Relaxed structures from a DFT study of interstitial H at the coincidence interface of NiAl(110) with Si-terminated 3C-SiC(111)

They can include metastable forms and reference structures, such as a clean host or a free molecule. Learned potentials proposed many of the starting structures, and made any amorphous part.

A slab (Al60C56HNi60Si56, net moment 1.9 μB), relaxed in r2SCAN with the first 48 atoms held:
233
Lattice="0 8.0993 0 -14.3177 0 0 0 0 33.24" pbc="T T F"
Si -14.271 0.016 14.029
Si -2.995 0.574 14.04
Si -0.983 2.911 14
Si -4.018 3.498 13.998
Si -13.252 5.197 14.044
Si -1.98 5.768 14.022
Si -5.034 6.35 14.031
Si -8.126 6.944 14.022
Si -6.059 1.154 14.105
Si -9.154 1.729 14.142
Si -12.248 2.318 14.051
Si -7.07 4.089 14.058
Si -10.185 4.643 14.057
Si -11.228 7.547 14.056
C -2.678 2.324 14.635
C -5.705 2.917 14.592
C -0.622 4.632 14.622
C -3.672 5.217 14.618
C -12.92 6.954 14.571
C -1.64 7.537 14.625
C -4.682 0.003 14.721
C -10.888 1.192 14.744
C -13.958 1.771 14.692
C -8.787 3.513 14.713
C -11.867 4.051 14.686
C -6.752 5.821 14.674
C -9.829 6.373 14.699
C -7.776 0.564 14.789
Al -10.721 2.905 16.445
Ni -0.546 0.825 16.458
Ni -3.714 1.017 16.47
Al -13.605 2.851 16.503
Al -2.242 3.004 16.506
Al -5.167 3.062 16.527
Ni -9.293 4.966 16.465
Al -13.447 6.874 16.506
Al -2.092 6.977 16.52
Al -7.948 3.015 16.563
Ni -12.108 4.766 16.646
Ni -0.666 4.854 16.634
Ni -3.642 5.084 16.633
Ni -6.503 5.178 16.638
Al -10.624 6.894 16.598
Al -7.863 7.052 16.592
Al -5.022 7.127 16.579
Ni -11.882 0.852 16.651
Ni -6.678 0.978 16.685
Ni -9.283 0.918 16.761
Si -3.041 0.544 6.503
Si -6.114 1.131 6.515
Si -9.178 1.706 6.527
Si -12.236 2.282 6.518
Si -0.994 2.859 6.505
Si -4.072 3.437 6.508
Si -7.138 4.016 6.524
Si -10.189 4.599 6.529
Si -13.256 5.172 6.512
Si -2.015 5.748 6.5
Si -5.09 6.333 6.505
Si -8.151 6.918 6.52
Si -11.214 7.489 6.52
Si -14.284 8.065 6.507
C -7.808 0.56 7.126
C -10.873 1.133 7.127
C -13.941 1.711 7.104
C -2.697 2.289 7.098
C -5.767 2.871 7.121
C -8.83 3.446 7.137
C -11.888 4.025 7.122
C -0.642 4.603 7.099
C -3.718 5.184 7.096
C -6.787 5.762 7.113
C -9.846 6.344 7.125
C -12.914 6.918 7.111
C -1.669 7.493 7.096
C -4.743 8.077 7.102
Si -7.803 0.567 9.029
Si -10.869 1.142 9.029
Si -13.94 1.717 9.008
Si -2.695 2.296 9.002
Si -5.763 2.876 9.025
Si -8.824 3.453 9.039
Si -11.887 4.032 9.026
Si -0.64 4.612 9.002
Si -3.713 5.192 9.001
Si -6.781 5.771 9.016
Si -9.844 6.352 9.028
Si -12.912 6.925 9.015
Si -1.666 7.501 9.001
Si -4.737 8.083 9.007
C -12.57 0.569 9.635
C -1.327 1.146 9.613
C -4.396 1.723 9.629
C -13.591 3.458 9.622
C -2.342 4.042 9.605
C -5.413 4.623 9.626
C -8.478 5.201 9.643
C -11.542 5.778 9.639
C -0.294 6.355 9.62
C -3.368 6.934 9.616
C -6.435 7.513 9.634
C -7.459 2.304 9.662
C -10.523 2.88 9.66
C -9.5 8.096 9.651
Si -9.499 0.006 11.548
Si -12.574 0.575 11.53
Si -1.327 1.154 11.507
Si -4.392 1.73 11.529
Si -13.593 3.47 11.516
Si -2.339 4.053 11.497
Si -5.405 4.628 11.521
Si -8.472 5.2 11.537
Si -11.544 5.78 11.538
Si -0.29 6.361 11.52
Si -3.358 6.942 11.515
Si -6.424 7.523 11.53
Si -7.451 2.308 11.568
Si -10.519 2.886 11.562
C -14.276 0.018 12.13
C -3.024 0.584 12.138
C -0.978 2.897 12.112
C -4.033 3.479 12.107
C -13.238 5.202 12.133
C -1.99 5.793 12.117
C -5.059 6.376 12.136
C -8.129 6.952 12.148
C -6.089 1.149 12.181
C -9.153 1.736 12.216
C -12.23 2.316 12.159
C -7.105 4.06 12.155
C -10.169 4.632 12.163
C -11.192 7.53 12.161
Al -2.139 0.927 18.433
Ni -0.649 6.975 18.448
Al -13.555 0.882 18.5
Al -5.041 0.972 18.535
Ni -0.725 2.915 18.515
Ni -6.505 3.007 18.52
Ni -3.636 2.978 18.474
Al -2.141 4.975 18.547
Ni -12.105 6.944 18.514
Ni -3.558 7.024 18.531
Ni -12.137 2.877 18.556
Ni -9.333 2.939 18.553
Al -13.569 4.925 18.568
Al -10.702 4.937 18.574
Al -7.905 4.996 18.58
Al -5.036 5.018 18.579
Ni -9.279 7.006 18.614
Ni -6.455 7.057 18.618
Al -10.706 0.899 18.679
Al -7.896 0.951 18.698
Ni -3.559 0.918 20.498
Ni -0.714 0.932 20.489
Al -2.15 2.94 20.543
Al -2.123 7.005 20.546
Ni -12.184 0.935 20.608
Ni -6.424 0.909 20.622
Al -13.606 2.939 20.572
Al -10.737 2.949 20.617
Al -5.012 2.949 20.569
Al -7.878 2.958 20.611
Ni -12.171 4.963 20.58
Ni -9.308 4.979 20.591
Ni -6.44 4.98 20.583
Ni -3.563 4.97 20.574
Ni -0.712 4.97 20.576
Al -13.594 6.996 20.557
Al -10.744 6.988 20.621
Al -7.868 6.996 20.647
Al -4.987 7.005 20.598
Ni -9.307 0.918 20.7
Al -13.626 0.923 22.589
Al -10.759 0.925 22.645
Al -4.976 0.924 22.597
Al -2.141 0.922 22.562
Ni -12.187 2.949 22.641
Ni -9.303 2.936 22.648
Ni -6.429 2.937 22.615
Ni -3.552 2.952 22.597
Ni -0.721 2.954 22.621
Al -13.602 4.976 22.601
Al -10.741 4.974 22.615
Al -7.867 4.968 22.622
Al -4.999 4.966 22.6
Al -2.141 4.971 22.599
Ni -12.19 7.009 22.629
Ni -3.56 6.986 22.625
Ni -0.72 6.992 22.6
Al -7.848 0.922 22.654
Ni -9.307 7.008 22.66
Ni -6.415 6.992 22.657
Ni -12.193 0.926 24.631
Ni -9.307 0.924 24.643
Ni -3.559 0.929 24.624
Ni -0.723 0.927 24.603
Al -13.612 2.947 24.648
Al -4.993 2.949 24.591
Al -2.149 2.949 24.65
Ni -12.18 4.966 24.622
Ni -9.307 4.971 24.618
Ni -6.419 4.975 24.635
Ni -3.571 4.972 24.634
Ni -0.714 4.964 24.621
Al -13.611 6.995 24.637
Al -4.988 7.001 24.643
Al -2.129 6.997 24.631
Ni -6.411 0.927 24.652
Al -10.742 2.949 24.655
Al -7.855 2.951 24.664
Al -10.748 6.995 24.653
Al -7.871 6.996 24.657
Ni -12.179 2.944 26.562
Ni -9.306 2.946 26.562
Ni -6.351 2.945 26.582
Ni -3.642 2.947 26.582
Ni -0.717 2.95 26.564
Ni -12.182 6.998 26.557
Ni -9.315 7.002 26.563
Ni -6.449 6.999 26.562
Ni -3.535 6.994 26.557
Ni -0.708 6.996 26.556
Al -13.612 0.923 26.749
Al -10.745 0.924 26.749
Al -7.868 0.931 26.742
Al -4.988 0.858 26.721
Al -2.135 0.93 26.741
Al -13.6 4.972 26.745
Al -10.739 4.972 26.744
Al -7.878 4.969 26.733
Al -5.001 5.041 26.716
Al -2.132 4.967 26.735
H -4.997 3.218 27.536

A slab (Al60C56HNi60Si56, net moment 12.5 μB), relaxed in r2SCAN with the first 48 atoms held:
233
Lattice="0 8.0993 0 -14.3177 0 0 0 0 33.24" pbc="T T F"
Si -14.271 0.016 14.029
Si -2.995 0.574 14.04
Si -0.983 2.911 14
Si -4.018 3.498 13.998
Si -13.252 5.197 14.044
Si -1.98 5.768 14.022
Si -5.034 6.35 14.031
Si -8.126 6.944 14.022
Si -6.059 1.154 14.105
Si -9.154 1.729 14.142
Si -12.248 2.318 14.051
Si -7.07 4.089 14.058
Si -10.185 4.643 14.057
Si -11.228 7.547 14.056
C -2.678 2.324 14.635
C -5.705 2.917 14.592
C -0.622 4.632 14.622
C -3.672 5.217 14.618
C -12.92 6.954 14.571
C -1.64 7.537 14.625
C -4.682 0.003 14.721
C -10.888 1.192 14.744
C -13.958 1.771 14.692
C -8.787 3.513 14.713
C -11.867 4.051 14.686
C -6.752 5.821 14.674
C -9.829 6.373 14.699
C -7.776 0.564 14.789
Al -10.721 2.905 16.445
Ni -0.546 0.825 16.458
Ni -3.714 1.017 16.47
Al -13.605 2.851 16.503
Al -2.242 3.004 16.506
Al -5.167 3.062 16.527
Ni -9.293 4.966 16.465
Al -13.447 6.874 16.506
Al -2.092 6.977 16.52
Al -7.948 3.015 16.563
Ni -12.108 4.766 16.646
Ni -0.666 4.854 16.634
Ni -3.642 5.084 16.633
Ni -6.503 5.178 16.638
Al -10.624 6.894 16.598
Al -7.863 7.052 16.592
Al -5.022 7.127 16.579
Ni -11.882 0.852 16.651
Ni -6.678 0.978 16.685
Ni -9.283 0.918 16.761
H -3.05 0.535 4.982
Si -3.042 0.544 6.468
Si -6.11 1.126 6.516
Si -9.174 1.708 6.522
Si -12.238 2.283 6.516
Si -0.996 2.856 6.509
Si -4.069 3.435 6.512
Si -7.135 4.019 6.52
Si -10.193 4.599 6.524
Si -13.256 5.173 6.511
Si -2.016 5.754 6.505
Si -5.09 6.336 6.509
Si -8.155 6.916 6.517
Si -11.216 7.493 6.517
Si -14.288 8.064 6.507
C -7.808 0.558 7.124
C -10.872 1.135 7.125
C -13.941 1.71 7.107
C -2.699 2.28 7.099
C -5.768 2.87 7.121
C -8.83 3.449 7.134
C -11.892 4.025 7.124
C -0.645 4.603 7.097
C -3.719 5.182 7.098
C -6.787 5.765 7.113
C -9.85 6.344 7.125
C -12.916 6.918 7.112
C -1.677 7.501 7.097
C -4.733 8.079 7.104
Si -7.803 0.566 9.028
Si -10.869 1.142 9.028
Si -13.94 1.716 9.011
Si -2.695 2.295 8.999
Si -5.763 2.875 9.025
Si -8.824 3.454 9.037
Si -11.888 4.032 9.027
Si -0.641 4.611 9.003
Si -3.713 5.191 9.003
Si -6.781 5.772 9.017
Si -9.846 6.351 9.028
Si -12.913 6.924 9.015
Si -1.667 7.502 8.998
Si -4.737 8.082 9.004
C -12.569 0.569 9.634
C -1.327 1.146 9.614
C -4.396 1.723 9.629
C -13.592 3.458 9.622
C -2.343 4.04 9.603
C -5.414 4.623 9.625
C -8.479 5.202 9.642
C -11.542 5.778 9.64
C -0.296 6.355 9.618
C -3.367 6.933 9.617
C -6.434 7.514 9.632
C -9.501 8.096 9.649
C -7.46 2.303 9.66
C -10.522 2.881 9.658
Si -9.499 0.006 11.547
Si -12.573 0.575 11.53
Si -1.328 1.154 11.507
Si -4.391 1.729 11.529
Si -13.593 3.471 11.517
Si -2.339 4.053 11.497
Si -5.405 4.628 11.522
Si -8.472 5.2 11.536
Si -11.544 5.78 11.538
Si -0.291 6.361 11.519
Si -3.358 6.942 11.515
Si -6.424 7.523 11.529
Si -7.451 2.308 11.567
Si -10.519 2.886 11.561
C -14.276 0.018 12.13
C -3.024 0.584 12.138
C -0.978 2.897 12.112
C -4.033 3.479 12.106
C -13.239 5.203 12.132
C -1.99 5.792 12.116
C -5.059 6.376 12.135
C -8.129 6.953 12.147
C -6.089 1.149 12.18
C -9.153 1.736 12.214
C -12.23 2.316 12.158
C -7.105 4.06 12.154
C -10.169 4.632 12.162
C -11.192 7.531 12.16
Al -2.14 0.927 18.433
Al -13.555 0.882 18.5
Al -5.041 0.972 18.535
Ni -0.726 2.916 18.514
Ni -6.505 3.006 18.52
Ni -3.637 2.977 18.472
Al -2.143 4.974 18.548
Ni -12.104 6.944 18.514
Ni -3.558 7.025 18.528
Ni -0.651 6.975 18.45
Ni -12.136 2.877 18.555
Ni -9.331 2.938 18.552
Al -13.569 4.924 18.568
Al -10.701 4.937 18.573
Al -7.903 4.995 18.581
Al -5.036 5.017 18.58
Ni -9.277 7.006 18.615
Ni -6.454 7.057 18.616
Al -10.706 0.899 18.679
Al -7.895 0.951 18.699
Ni -3.56 0.916 20.5
Ni -0.715 0.933 20.488
Al -2.153 2.939 20.545
Al -2.122 7.005 20.547
Ni -12.184 0.933 20.606
Ni -6.421 0.908 20.625
Al -13.606 2.938 20.57
Al -10.736 2.948 20.616
Al -5.011 2.949 20.569
Al -7.873 2.957 20.614
Ni -12.17 4.963 20.579
Ni -9.307 4.976 20.59
Ni -6.437 4.982 20.588
Ni -3.565 4.97 20.579
Ni -0.712 4.968 20.573
Al -13.594 6.995 20.558
Al -10.743 6.987 20.622
Al -7.868 6.995 20.647
Al -4.986 7.005 20.597
Ni -9.306 0.919 20.698
Al -13.625 0.921 22.588
Al -10.76 0.922 22.644
Al -7.849 0.921 22.649
Al -4.974 0.921 22.598
Al -2.138 0.921 22.558
Ni -12.187 2.947 22.64
Ni -9.305 2.934 22.647
Ni -6.418 2.936 22.627
Ni -3.56 2.951 22.608
Ni -0.718 2.952 22.619
Al -13.602 4.974 22.6
Al -10.741 4.972 22.615
Al -7.868 4.967 22.619
Al -4.998 4.966 22.605
Al -2.138 4.97 22.596
Ni -12.189 7.006 22.632
Ni -3.557 6.987 22.626
Ni -0.717 6.989 22.606
Ni -9.308 7.007 22.664
Ni -6.415 6.992 22.656
Ni -12.193 0.922 24.631
Ni -9.305 0.919 24.642
Ni -6.412 0.917 24.634
Ni -3.555 0.92 24.605
Ni -0.723 0.922 24.603
Al -13.61 2.945 24.646
Al -7.86 2.947 24.649
Al -4.993 2.947 24.638
Al -2.143 2.945 24.635
Ni -12.179 4.964 24.621
Ni -9.305 4.971 24.619
Ni -6.425 4.976 24.621
Ni -3.563 4.973 24.621
Ni -0.715 4.964 24.621
Al -13.61 6.993 24.64
Al -2.135 6.994 24.637
Al -10.742 2.947 24.654
Al -10.749 6.992 24.656
Al -7.864 6.993 24.663
Al -4.987 6.995 24.652
Ni -12.178 2.941 26.561
Ni -9.299 2.941 26.556
Ni -6.424 2.946 26.554
Ni -3.568 2.948 26.553
Ni -0.721 2.945 26.558
Ni -12.181 6.994 26.56
Ni -9.308 6.998 26.562
Ni -6.423 6.998 26.565
Ni -3.558 6.994 26.561
Ni -0.713 6.992 26.557
Al -13.612 0.92 26.748
Al -10.743 0.92 26.747
Al -7.861 0.921 26.745
Al -4.989 0.922 26.746
Al -2.14 0.921 26.744
Al -13.601 4.968 26.744
Al -10.737 4.968 26.742
Al -7.868 4.97 26.741
Al -5 4.97 26.743
Al -2.141 4.969 26.743

A slab (Al60C56HNi60Si56, net moment 13.5 μB), relaxed in r2SCAN with the first 48 atoms held:
233
Lattice="0 8.0993 0 -14.3177 0 0 0 0 33.24" pbc="T T F"
Si -14.271 0.016 14.029
Si -2.995 0.574 14.04
Si -0.983 2.911 14
Si -4.018 3.498 13.998
Si -13.252 5.197 14.044
Si -1.98 5.768 14.022
Si -5.034 6.35 14.031
Si -8.126 6.944 14.022
Si -6.059 1.154 14.105
Si -9.154 1.729 14.142
Si -12.248 2.318 14.051
Si -7.07 4.089 14.058
Si -10.185 4.643 14.057
Si -11.228 7.547 14.056
C -2.678 2.324 14.635
C -5.705 2.917 14.592
C -0.622 4.632 14.622
C -3.672 5.217 14.618
C -12.92 6.954 14.571
C -1.64 7.537 14.625
C -4.682 0.003 14.721
C -10.888 1.192 14.744
C -13.958 1.771 14.692
C -8.787 3.513 14.713
C -11.867 4.051 14.686
C -6.752 5.821 14.674
C -9.829 6.373 14.699
C -7.776 0.564 14.789
Al -10.721 2.905 16.445
Ni -0.546 0.825 16.458
Ni -3.714 1.017 16.47
Al -13.605 2.851 16.503
Al -2.242 3.004 16.506
Al -5.167 3.062 16.527
Ni -9.293 4.966 16.465
Al -13.447 6.874 16.506
Al -2.092 6.977 16.52
Al -7.948 3.015 16.563
Ni -12.108 4.766 16.646
Ni -0.666 4.854 16.634
Ni -3.642 5.084 16.633
Ni -6.503 5.178 16.638
Al -10.624 6.894 16.598
Al -7.863 7.052 16.592
Al -5.022 7.127 16.579
Ni -11.882 0.852 16.651
Ni -6.678 0.978 16.685
Ni -9.283 0.918 16.761
Si -3.043 0.544 6.5
Si -6.114 1.128 6.512
Si -9.175 1.709 6.521
Si -12.237 2.284 6.515
Si -0.993 2.858 6.503
Si -4.07 3.438 6.506
Si -7.136 4.019 6.519
Si -10.193 4.599 6.524
Si -13.256 5.174 6.511
Si -2.016 5.751 6.498
Si -5.091 6.333 6.503
Si -8.154 6.916 6.517
Si -11.215 7.493 6.516
Si -14.284 8.065 6.504
C -7.809 0.558 7.125
C -10.873 1.136 7.126
C -13.941 1.709 7.106
C -2.697 2.289 7.099
C -5.767 2.87 7.12
C -8.83 3.449 7.134
C -11.892 4.026 7.123
C -0.644 4.603 7.098
C -3.719 5.183 7.098
C -6.787 5.764 7.114
C -9.85 6.344 7.125
C -12.915 6.918 7.112
C -1.67 7.495 7.097
C -4.743 8.076 7.104
Si -7.803 0.566 9.028
Si -10.869 1.142 9.028
Si -13.94 1.716 9.009
Si -2.695 2.296 9.003
Si -5.763 2.876 9.024
Si -8.824 3.454 9.037
Si -11.888 4.032 9.027
Si -0.64 4.611 9.002
Si -3.714 5.191 9.002
Si -6.781 5.772 9.017
Si -9.845 6.351 9.028
Si -12.912 6.924 9.015
Si -1.667 7.501 9.002
Si -4.737 8.082 9.009
C -12.569 0.569 9.634
C -1.327 1.146 9.613
C -4.396 1.723 9.628
C -13.592 3.458 9.622
C -2.343 4.041 9.605
C -5.414 4.623 9.625
C -8.479 5.202 9.642
C -11.542 5.778 9.64
C -0.294 6.355 9.62
C -3.367 6.933 9.616
C -6.436 7.513 9.634
C -9.501 8.096 9.649
C -7.46 2.304 9.66
C -10.522 2.881 9.658
Si -9.499 0.006 11.547
Si -12.573 0.575 11.53
Si -1.327 1.154 11.508
Si -4.392 1.73 11.529
Si -13.593 3.47 11.517
Si -2.339 4.053 11.498
Si -5.406 4.628 11.521
Si -8.472 5.2 11.536
Si -11.544 5.78 11.538
Si -0.29 6.361 11.52
Si -3.358 6.941 11.515
Si -6.425 7.523 11.53
Si -7.451 2.308 11.567
Si -10.519 2.886 11.561
C -14.276 0.018 12.13
C -3.024 0.584 12.137
C -0.978 2.897 12.111
C -4.033 3.479 12.106
C -13.238 5.202 12.132
C -1.99 5.793 12.116
C -5.059 6.376 12.135
C -8.129 6.953 12.147
C -6.089 1.149 12.18
C -9.153 1.736 12.214
C -12.23 2.316 12.158
C -7.105 4.06 12.154
C -10.169 4.632 12.162
C -11.192 7.531 12.16
Al -2.14 0.929 18.432
Ni -0.65 6.976 18.448
Al -13.554 0.883 18.5
Al -5.042 0.973 18.535
Ni -0.725 2.916 18.513
Ni -6.505 3.006 18.52
Ni -3.638 2.977 18.471
Al -2.143 4.975 18.546
Ni -12.104 6.945 18.515
Ni -3.558 7.026 18.526
Ni -12.136 2.878 18.555
Ni -9.331 2.938 18.555
Al -13.569 4.925 18.568
Al -10.702 4.937 18.571
Al -7.902 4.996 18.579
Al -5.036 5.018 18.58
Ni -9.277 7.004 18.616
Ni -6.455 7.058 18.617
Al -10.705 0.899 18.68
Al -7.895 0.951 18.7
Ni -3.561 0.918 20.498
Ni -0.715 0.935 20.487
Al -2.154 2.942 20.544
Al -2.122 7.007 20.542
Ni -12.181 0.935 20.608
Ni -6.423 0.909 20.627
Al -13.606 2.94 20.568
Al -10.735 2.95 20.618
Al -7.874 2.96 20.616
Al -5.011 2.951 20.567
Ni -12.168 4.965 20.579
Ni -9.306 4.982 20.579
Ni -6.439 4.984 20.589
Ni -3.564 4.973 20.577
Ni -0.713 4.97 20.571
Al -13.593 6.998 20.557
Al -10.742 6.991 20.624
Al -7.869 6.999 20.649
Al -4.987 7.007 20.595
Ni -9.306 0.924 20.704
Al -13.625 0.925 22.586
Al -4.974 0.926 22.595
Al -2.139 0.926 22.555
Ni -9.305 2.943 22.648
Ni -6.419 2.941 22.623
Ni -12.187 2.952 22.636
Ni -3.562 2.956 22.606
Ni -0.717 2.956 22.616
Al -13.604 4.978 22.596
Al -10.74 4.977 22.615
Al -7.869 4.972 22.618
Al -4.996 4.97 22.602
Al -2.138 4.974 22.593
Ni -12.187 7.009 22.632
Ni -3.555 6.992 22.618
Ni -0.719 6.995 22.597
Al -10.756 0.925 22.654
Al -7.853 0.923 22.659
Ni -9.308 7.012 22.666
Ni -6.417 6.995 22.657
Ni -12.203 0.926 24.632
Ni -6.403 0.921 24.635
Ni -3.553 0.93 24.602
Ni -0.725 0.932 24.601
Al -10.746 2.942 24.648
Al -7.855 2.943 24.644
Al -13.612 2.952 24.645
Al -4.991 2.954 24.637
Al -2.144 2.953 24.63
Ni -12.187 4.973 24.622
Ni -9.305 4.962 24.616
Ni -6.416 4.985 24.623
Ni -3.561 4.98 24.62
Ni -0.718 4.97 24.62
Al -13.621 7 24.629
Al -4.976 7.003 24.642
Al -2.135 7.003 24.632
Ni -9.305 0.89 24.686
Al -10.753 6.989 24.662
Al -7.86 6.989 24.668
Ni -9.3 2.942 26.536
Ni -12.22 7.009 26.546
Ni -12.184 2.957 26.565
Ni -6.418 2.962 26.559
Ni -3.565 2.961 26.552
Ni -0.725 2.958 26.556
Ni -9.306 7.006 26.614
Ni -6.385 7.013 26.551
Ni -3.554 7.006 26.559
Ni -0.718 7.004 26.556
Al -10.761 0.939 26.741
Al -7.844 0.94 26.739
Al -4.98 0.938 26.749
Al -2.14 0.932 26.741
Al -10.739 4.971 26.718
Al -7.865 4.972 26.717
Al -2.141 4.982 26.744
Al -13.621 0.937 26.752
Al -13.609 4.978 26.752
Al -4.992 4.981 26.75
H -9.303 6.008 27.791

A slab (Al60C56HNi60Si56, net moment 13.5 μB), relaxed in r2SCAN with the first 48 atoms held:
233
Lattice="0 8.0993 0 -14.3177 0 0 0 0 33.24" pbc="T T F"
Si -14.271 0.016 14.029
Si -2.995 0.574 14.04
Si -0.983 2.911 14
Si -4.018 3.498 13.998
Si -13.252 5.197 14.044
Si -1.98 5.768 14.022
Si -5.034 6.35 14.031
Si -8.126 6.944 14.022
Si -6.059 1.154 14.105
Si -9.154 1.729 14.142
Si -12.248 2.318 14.051
Si -7.07 4.089 14.058
Si -10.185 4.643 14.057
Si -11.228 7.547 14.056
C -2.678 2.324 14.635
C -5.705 2.917 14.592
C -0.622 4.632 14.622
C -3.672 5.217 14.618
C -12.92 6.954 14.571
C -1.64 7.537 14.625
C -4.682 0.003 14.721
C -10.888 1.192 14.744
C -13.958 1.771 14.692
C -8.787 3.513 14.713
C -11.867 4.051 14.686
C -6.752 5.821 14.674
C -9.829 6.373 14.699
C -7.776 0.564 14.789
Al -10.721 2.905 16.445
Ni -0.546 0.825 16.458
Ni -3.714 1.017 16.47
Al -13.605 2.851 16.503
Al -2.242 3.004 16.506
Al -5.167 3.062 16.527
Ni -9.293 4.966 16.465
Al -13.447 6.874 16.506
Al -2.092 6.977 16.52
Al -7.948 3.015 16.563
Ni -12.108 4.766 16.646
Ni -0.666 4.854 16.634
Ni -3.642 5.084 16.633
Ni -6.503 5.178 16.638
Al -10.624 6.894 16.598
Al -7.863 7.052 16.592
Al -5.022 7.127 16.579
Ni -11.882 0.852 16.651
Ni -6.678 0.978 16.685
Ni -9.283 0.918 16.761
Si -3.042 0.544 6.5
Si -6.113 1.128 6.512
Si -9.175 1.708 6.521
Si -12.237 2.284 6.515
Si -0.993 2.858 6.503
Si -4.07 3.438 6.506
Si -7.136 4.019 6.519
Si -10.193 4.599 6.524
Si -13.256 5.174 6.51
Si -2.016 5.751 6.498
Si -5.09 6.333 6.503
Si -8.154 6.916 6.517
Si -11.215 7.493 6.516
Si -14.284 8.065 6.504
C -7.809 0.558 7.125
C -10.873 1.135 7.125
C -13.941 1.709 7.106
C -2.697 2.289 7.099
C -5.767 2.869 7.12
C -8.83 3.448 7.134
C -11.891 4.025 7.123
C -0.644 4.603 7.098
C -3.719 5.183 7.098
C -6.787 5.764 7.114
C -9.85 6.344 7.125
C -12.915 6.918 7.112
C -1.67 7.495 7.097
C -4.742 8.076 7.104
Si -7.803 0.566 9.028
Si -10.869 1.142 9.027
Si -13.94 1.716 9.009
Si -2.695 2.296 9.003
Si -5.763 2.875 9.024
Si -8.824 3.454 9.037
Si -11.888 4.032 9.027
Si -0.64 4.611 9.002
Si -3.714 5.191 9.002
Si -6.781 5.771 9.017
Si -9.845 6.351 9.027
Si -12.912 6.924 9.015
Si -1.667 7.501 9.002
Si -4.737 8.082 9.008
C -12.569 0.569 9.634
C -1.327 1.146 9.613
C -4.396 1.723 9.628
C -13.592 3.458 9.622
C -2.342 4.041 9.605
C -5.414 4.623 9.625
C -8.479 5.201 9.642
C -11.542 5.778 9.64
C -0.294 6.355 9.62
C -3.367 6.933 9.616
C -6.436 7.513 9.633
C -9.501 8.096 9.649
C -7.46 2.303 9.66
C -10.522 2.881 9.658
Si -9.499 0.006 11.547
Si -12.573 0.575 11.53
Si -1.327 1.154 11.508
Si -4.392 1.73 11.529
Si -13.593 3.47 11.517
Si -2.339 4.053 11.498
Si -5.405 4.628 11.521
Si -8.472 5.2 11.536
Si -11.544 5.78 11.538
Si -0.29 6.361 11.52
Si -3.358 6.941 11.515
Si -6.425 7.523 11.53
Si -7.451 2.308 11.567
Si -10.519 2.886 11.561
C -14.276 0.018 12.13
C -3.024 0.584 12.137
C -0.978 2.897 12.111
C -4.033 3.479 12.106
C -13.238 5.202 12.132
C -1.99 5.793 12.116
C -5.059 6.376 12.135
C -8.129 6.953 12.147
C -6.089 1.149 12.18
C -9.153 1.736 12.214
C -12.23 2.316 12.158
C -7.105 4.06 12.154
C -10.169 4.632 12.162
C -11.192 7.531 12.16
Al -2.138 0.927 18.432
Ni -0.649 6.975 18.448
Al -13.554 0.882 18.5
Al -5.041 0.973 18.534
Ni -0.724 2.916 18.515
Ni -6.505 3.005 18.52
Ni -3.636 2.976 18.473
Al -2.141 4.976 18.547
Ni -12.104 6.944 18.514
Ni -3.558 7.025 18.53
Ni -12.137 2.878 18.556
Ni -9.333 2.939 18.552
Al -13.569 4.925 18.568
Al -10.702 4.937 18.574
Al -7.904 4.996 18.581
Al -5.036 5.018 18.58
Ni -9.278 7.006 18.614
Ni -6.455 7.057 18.617
Al -10.706 0.9 18.679
Al -7.897 0.951 18.698
Ni -3.559 0.92 20.494
Ni -0.714 0.934 20.49
Al -2.15 2.942 20.543
Al -2.122 7.007 20.546
Ni -12.184 0.936 20.607
Ni -6.423 0.912 20.619
Al -13.605 2.94 20.572
Al -10.737 2.95 20.617
Al -7.878 2.96 20.611
Al -5.011 2.951 20.569
Ni -12.17 4.965 20.58
Ni -9.308 4.98 20.591
Ni -6.439 4.983 20.586
Ni -3.563 4.972 20.577
Ni -0.711 4.972 20.576
Al -13.593 6.997 20.557
Al -10.743 6.989 20.621
Al -7.868 6.997 20.647
Al -4.987 7.007 20.598
Ni -9.306 0.92 20.7
Al -13.625 0.924 22.589
Al -10.76 0.926 22.644
Al -4.975 0.926 22.593
Al -2.14 0.924 22.561
Ni -9.302 2.937 22.648
Ni -6.429 2.94 22.615
Ni -12.187 2.951 22.64
Ni -3.551 2.955 22.597
Ni -0.721 2.955 22.621
Al -13.602 4.977 22.601
Al -10.74 4.975 22.616
Al -7.867 4.97 22.622
Al -4.998 4.968 22.603
Al -2.14 4.974 22.6
Ni -12.189 7.009 22.629
Ni -3.559 6.991 22.625
Ni -0.72 6.993 22.6
Al -7.848 0.924 22.652
Ni -9.306 7.01 22.659
Ni -6.414 6.996 22.657
Ni -12.192 0.927 24.631
Ni -9.308 0.925 24.641
Ni -6.407 0.926 24.646
Ni -3.562 0.928 24.619
Ni -0.721 0.929 24.602
Al -13.611 2.948 24.647
Al -2.148 2.948 24.649
Al -4.993 2.95 24.59
Ni -12.179 4.967 24.621
Ni -9.306 4.972 24.619
Ni -6.423 4.974 24.639
Ni -3.566 4.971 24.638
Ni -0.714 4.965 24.622
Al -13.61 6.996 24.637
Al -4.987 6.998 24.644
Al -2.128 6.998 24.631
Al -10.741 2.951 24.655
Al -7.855 2.95 24.663
Al -10.748 6.995 24.652
Al -7.871 6.997 24.657
Ni -12.178 2.945 26.562
Ni -9.306 2.945 26.561
Ni -0.715 2.95 26.564
Ni -6.349 2.958 26.58
Ni -3.642 2.959 26.58
Ni -12.181 6.998 26.557
Ni -9.314 7.002 26.563
Ni -6.449 7.008 26.562
Ni -3.533 7.002 26.557
Ni -0.708 6.996 26.556
Al -13.611 0.923 26.749
Al -10.745 0.924 26.749
Al -7.87 0.932 26.737
Al -4.988 0.861 26.719
Al -2.131 0.931 26.734
Al -13.6 4.972 26.745
Al -10.738 4.972 26.744
Al -7.874 4.969 26.738
Al -5 5.044 26.717
Al -2.135 4.967 26.741
H -4.995 2.7 27.538
